Relaxed point defects in TaNbO4 (C2/m)

Each is one defect in a periodic cell, named by the atoms that it adds and removes. Nearby atoms may have rearranged, and its site needn't be the most stable one. Unless it was free, the lattice is the bulk crystal's, which may come from another functional.

One interstitial Fe atom (FeNb12O48Ta12, charge +2), loosely relaxed in r2SCAN:
73
Lattice="4.0499 -5.8076 6.3354 4.0499 5.8076 6.3354 -9.1403 -5.8076 6.4365" pbc="T T T"
O 0.01 0.023 2.111
Nb -0.516 0.002 4.24
O 1.877 0.005 4.153
O -2.563 -3.871 4.272
O 0.111 -1.905 4.26
Ta 2.168 -1.93 4.631
Ta 2.269 1.934 4.649
Ta -4.416 -3.874 4.697
O -0.712 -3.88 6.272
O -0.702 0.048 6.305
O 2.147 -5.867 6.419
O 2.152 -1.873 6.42
O 2.234 1.934 6.43
O -4.402 -3.872 6.478
Ta -7.232 -5.814 8.123
Ta -0.678 -3.875 8.052
Ta -0.703 0.016 8.096
O 1.409 -3.869 8.26
O 4.063 -1.98 8.447
O 4.069 1.932 8.448
Nb 1.933 -5.857 8.5
O -5.243 -5.806 8.505
O -0.349 -5.817 8.534
O -2.513 -3.877 8.463
O -5.243 -1.939 8.504
O -0.349 -1.932 8.534
Nb 1.936 -1.89 8.5
O -2.546 -0.002 8.491
O 1.35 0.027 8.482
Nb 2.025 1.933 8.524
O 1.35 3.837 8.483
O -6.996 -7.738 8.623
Nb -4.602 -7.75 8.593
O -6.928 -3.872 8.612
Nb -4.568 -3.873 8.572
O -0.386 1.933 8.58
Fe 3.26 -3.883 8.93
O -0.671 -7.746 10.531
O -0.628 -3.874 10.513
O 5.928 -1.944 10.493
O -0.669 -0.003 10.529
Nb 3.549 1.932 10.518
O 5.897 1.935 10.499
Nb -3.053 -7.752 10.574
O 1.473 -5.858 10.608
O -2.377 -5.817 10.637
Nb -3.001 -3.875 10.554
O 4.295 -3.874 10.574
O -2.376 -1.932 10.638
O 1.475 -1.884 10.606
Nb 3.536 -1.945 10.574
Nb -3.053 0.003 10.576
O 4.16 -0.038 10.588
O -2.391 -9.682 10.659
O -5.119 -7.747 10.678
O -5.045 -3.869 10.66
Ta -0.383 -5.819 11.043
Ta -0.382 -1.928 11.042
Ta 6.218 -0.006 10.966
O 3.35 -1.993 12.64
O -3.219 -7.737 12.681
O -3.207 -3.875 12.666
O -3.22 -0.013 12.683
O -0.372 -5.807 12.822
O -0.37 -1.936 12.821
Ta -3.213 -3.873 14.445
Ta 3.348 -1.959 14.432
Ta -3.18 -7.738 14.457
O 1.505 -1.946 14.826
Nb -0.552 -5.803 14.93
O -1.22 -3.872 14.853
O -2.948 -5.815 14.958
O -1.069 -5.8 17.015

One interstitial Fe atom (FeNb12O48Ta12, charge +4, atomic moments summing to 2 μB), loosely relaxed in r2SCAN:
73
Lattice="4.0499 -5.8076 6.3354 4.0499 5.8076 6.3354 -9.1403 -5.8076 6.4365" pbc="T T T"
O 0.03 0.087 2.063
Nb -0.487 0.003 4.2
O 1.911 -0.013 4.17
O 0.179 -1.958 4.269
Ta 2.204 -1.943 4.616
Ta 2.201 1.937 4.636
Ta -4.4 -3.871 4.662
O -0.672 -3.873 6.292
O -0.692 -0.029 6.281
O 2.287 -5.587 6.412
O -4.411 -3.869 6.444
O 2.289 -2.149 6.413
O 2.235 1.939 6.414
Fe 3.225 -3.87 7.374
Ta -7.232 -5.806 8.123
Ta -0.672 -3.872 8.073
Ta -0.695 0.001 8.057
O 1.378 -3.87 8.401
O 4.082 -2.027 8.4
O 1.349 0.062 8.382
O 1.349 3.812 8.379
Nb -4.595 -7.752 8.533
O -5.192 -5.814 8.514
Nb -4.58 -3.871 8.537
O -2.536 -3.875 8.483
O -5.191 -1.929 8.515
O -2.558 -0.004 8.483
O -0.407 1.936 8.542
Nb 2.006 1.937 8.488
O 4.057 1.932 8.454
O -6.963 -7.743 8.603
Nb 1.974 -5.853 8.569
O -0.373 -5.814 8.576
O -6.921 -3.872 8.613
O -0.372 -1.928 8.576
Nb 1.975 -1.887 8.568
O 5.965 1.936 10.434
O -0.678 -7.75 10.522
O -0.675 -3.871 10.521
Nb 3.562 -1.938 10.535
O 5.961 -1.922 10.505
O -0.677 0.007 10.521
Nb 3.572 1.936 10.543
O -5.077 -7.756 10.636
Nb -3.021 -7.748 10.583
O -2.429 -5.812 10.615
O 1.496 -5.823 10.633
O -5.074 -3.869 10.624
Nb -3.026 -3.872 10.587
O 4.239 -3.872 10.601
O -2.428 -1.933 10.615
O 1.496 -1.913 10.632
Nb -3.021 0.003 10.583
O 4.228 0.022 10.606
O 1.514 1.94 10.58
Ta -0.362 -5.808 11.01
Ta -0.361 -1.933 11.01
Ta 6.254 0.01 10.951
O 3.357 -1.913 12.616
O -3.2 -7.779 12.676
O -3.222 -3.874 12.676
O -3.201 0.031 12.676
O -0.391 -5.802 12.793
O -0.39 -1.935 12.793
Ta 3.356 -1.937 14.392
Ta -3.181 -7.746 14.458
Ta -3.225 -3.872 14.457
O -1.171 -3.871 14.841
O 1.492 -1.938 14.818
O -2.912 -5.808 14.939
Nb -0.545 -5.798 14.869
O 1.636 -3.872 16.947
O -1.027 -5.789 16.971

One interstitial Fe atom (FeNb12O48Ta12, atomic moments summing to 2.1 μB), loosely relaxed in r2SCAN:
73
Lattice="4.0499 -5.8076 6.3354 4.0499 5.8076 6.3354 -9.1403 -5.8076 6.4365" pbc="T T T"
O 0 0.015 2.033
Nb -0.522 0.018 4.145
O 1.865 0.019 4.113
O 0.124 -1.903 4.196
Ta 2.164 -1.931 4.573
Ta 2.254 1.937 4.627
Ta -4.414 -3.874 4.693
O -0.761 -3.861 6.19
O -0.728 -0.02 6.251
O 2.121 -5.778 6.365
O 2.098 -1.961 6.361
O 2.229 1.943 6.404
O -4.364 -3.878 6.476
Ta -0.724 -3.872 7.97
Ta -0.68 0.004 8.036
Ta -7.22 -5.757 8.097
O 1.208 -3.873 8.381
O 4.014 -1.836 8.353
O 1.351 -0.006 8.373
O 4.056 1.932 8.382
O 1.36 3.889 8.373
O -5.195 -5.826 8.493
O -0.403 -5.806 8.499
Nb 1.952 -5.754 8.474
O -2.517 -3.88 8.514
Nb 1.931 -1.979 8.47
O -5.21 -1.933 8.493
O -0.409 -1.938 8.507
O -2.531 0.005 8.475
O -0.369 1.937 8.512
Nb 1.993 1.94 8.487
Nb -4.587 -7.756 8.576
O -6.979 -7.733 8.608
Nb -4.556 -3.874 8.608
Fe 3.914 -3.792 8.597
O -6.7 -3.888 8.662
O 5.908 -1.954 10.444
Nb 3.541 1.942 10.444
O 5.893 1.937 10.434
O -0.647 -7.748 10.516
Nb 3.532 -1.945 10.465
Nb -3.037 0.004 10.55
O -0.646 -0.001 10.51
Nb -3.033 -7.761 10.551
O -2.376 -5.827 10.645
O 1.477 -5.794 10.552
Nb -2.992 -3.876 10.584
O -0.645 -3.875 10.565
O 1.478 -1.952 10.553
O -2.377 -1.926 10.646
O 4.17 -0.019 10.56
O 1.474 1.94 10.555
O -5.107 -7.746 10.668
O -5.038 -3.868 10.714
O 4.235 -3.875 10.719
Ta 6.211 -0.003 10.91
Ta -0.381 -5.809 11.022
Ta -0.379 -1.939 11.021
O -3.177 -7.804 12.648
O 3.339 -1.934 12.58
O -3.181 -3.882 12.678
O -3.169 0.026 12.651
O -0.334 -5.814 12.8
O -0.329 -1.933 12.8
Ta -3.198 -7.821 14.432
Ta 3.379 -1.938 14.364
Ta -3.211 -3.882 14.459
O -1.201 -3.877 14.836
O 1.528 -1.952 14.809
O -2.932 -5.824 14.95
Nb -0.55 -5.813 14.912
O -1.059 -5.807 17.005
O 1.683 -3.879 16.958

One interstitial Fe atom (FeNb12O48Ta12, charge +1, atomic moments summing to 1.1 μB), loosely relaxed in r2SCAN:
73
Lattice="4.0499 -5.8076 6.3354 4.0499 5.8076 6.3354 -9.1403 -5.8076 6.4365" pbc="T T T"
O 0.005 -0.005 2.042
O 1.867 0.015 4.114
O 0.11 -1.893 4.195
Nb -0.515 0.027 4.154
Ta 2.165 -1.934 4.572
Ta 2.264 1.936 4.639
Ta -4.402 -3.872 4.695
O -0.775 -3.868 6.181
O -0.703 -0.005 6.256
O 2.116 -5.777 6.365
O 2.106 -1.96 6.366
O 2.238 1.94 6.414
O -4.375 -3.873 6.477
Ta -0.756 -3.871 7.959
Ta -0.67 0.008 8.042
Ta -7.226 -5.771 8.097
O 1.179 -3.87 8.339
O 4.033 -1.882 8.376
O 1.38 -0.028 8.415
O 4.06 1.932 8.384
O 1.387 3.908 8.415
O -5.209 -5.825 8.491
O -0.403 -5.803 8.496
Nb 1.94 -5.737 8.457
O -2.544 -3.878 8.505
Nb 1.926 -1.996 8.46
O -5.219 -1.926 8.489
O -0.409 -1.938 8.499
O -2.519 0.01 8.476
O -0.348 1.938 8.519
Nb 2.004 1.939 8.483
Nb -4.58 -7.753 8.571
O -6.976 -7.735 8.609
Nb -4.575 -3.872 8.603
O -6.744 -3.881 8.664
Fe 3.811 -3.836 8.669
O 5.912 -1.951 10.448
Nb 3.547 1.939 10.448
O 5.891 1.936 10.425
Nb -3.034 -7.759 10.55
O -0.63 -7.738 10.519
O 1.49 -5.758 10.534
O 1.488 -1.981 10.538
Nb 3.534 -1.957 10.487
Nb -3.037 0.009 10.55
O -0.63 -0.007 10.516
O 4.157 -0.036 10.543
O -2.371 -5.824 10.643
Nb -3 -3.874 10.574
O -0.661 -3.872 10.553
O -2.373 -1.924 10.643
O 1.486 1.94 10.555
O -5.11 -7.752 10.661
O -5.038 -3.868 10.711
O 4.252 -3.873 10.732
Ta 6.214 -0.001 10.906
Ta -0.38 -5.807 11.011
Ta -0.382 -1.936 11.013
O 3.355 -1.939 12.591
O -3.186 -7.795 12.651
O -3.175 -3.879 12.667
O -3.179 0.03 12.653
O -0.328 -5.81 12.788
O -0.327 -1.931 12.79
Ta -3.193 -7.797 14.431
Ta -3.206 -3.879 14.447
Ta 3.385 -1.941 14.377
O -1.2 -3.875 14.826
O 1.537 -1.953 14.811
O -2.93 -5.821 14.946
Nb -0.537 -5.807 14.904
O -1.061 -5.798 16.997
O 1.695 -3.875 16.956

One interstitial Fe atom (FeNb12O48Ta12, charge +3, atomic moments summing to 2.9 μB), loosely relaxed in r2SCAN:
73
Lattice="4.0499 -5.8076 6.3354 4.0499 5.8076 6.3354 -9.1403 -5.8076 6.4365" pbc="T T T"
O 0.019 -0.054 2.082
Nb -0.515 -0.009 4.208
O 1.861 0.003 4.153
O -2.56 -3.874 4.272
O 0.124 -1.915 4.255
Ta 2.168 -1.937 4.642
Ta -4.405 -3.87 4.701
Ta 2.24 1.934 4.667
O -0.724 -3.881 6.274
O -0.715 0.008 6.299
O 2.147 -5.812 6.419
O 2.133 -1.924 6.43
O 2.247 1.931 6.442
O -4.411 -3.856 6.482
Ta -7.226 -5.825 8.131
Ta -0.705 -3.873 8.051
Ta -0.701 0.013 8.083
O 1.34 -3.868 8.335
O 4.061 -1.884 8.41
O -5.24 -5.808 8.517
Nb 1.927 -5.84 8.514
O -2.543 -3.876 8.485
O -5.228 -1.915 8.508
Nb 1.92 -1.906 8.515
O -2.567 -0.009 8.516
O 1.334 0.025 8.458
Nb 2.027 1.932 8.52
O 4.071 1.929 8.454
O 1.346 3.839 8.466
O -6.969 -7.749 8.631
Nb -4.596 -7.749 8.592
O -0.368 -5.813 8.56
Nb -4.584 -3.873 8.582
O -0.382 -1.928 8.556
O -0.407 1.928 8.572
O -6.962 -3.869 8.661
Fe 3.54 -3.872 8.689
O -0.671 -7.743 10.533
O -0.666 -3.87 10.525
Nb 3.539 -1.93 10.542
O 5.926 -1.939 10.494
Nb 3.548 1.93 10.53
O 5.918 1.927 10.496
Nb -3.045 -7.751 10.573
O -2.391 -5.811 10.648
O 1.48 -5.796 10.594
Nb -3.027 -3.875 10.567
O 1.487 -1.949 10.599
Nb -3.024 0.002 10.612
O -0.667 -0.009 10.555
O 4.184 -0.031 10.594
O -5.114 -7.746 10.68
O -5.072 -3.872 10.668
O 4.234 -3.871 10.697
O -2.402 -1.915 10.66
Ta -0.392 -5.813 11.025
Ta -0.377 -1.937 11.039
Ta 6.224 -0.004 10.968
O 3.352 -1.95 12.622
O -3.196 -7.763 12.676
O -3.214 -3.863 12.672
O -3.187 -0.006 12.689
O -0.377 -5.806 12.805
O -0.367 -1.949 12.817
Ta -3.221 -3.872 14.45
Ta 3.357 -1.953 14.407
Ta -3.189 -7.737 14.452
O -1.188 -3.896 14.842
O 1.509 -1.94 14.828
O -2.924 -5.812 14.944
Nb -0.57 -5.804 14.889
O -1.04 -5.803 16.995
O 1.646 -3.901 16.992
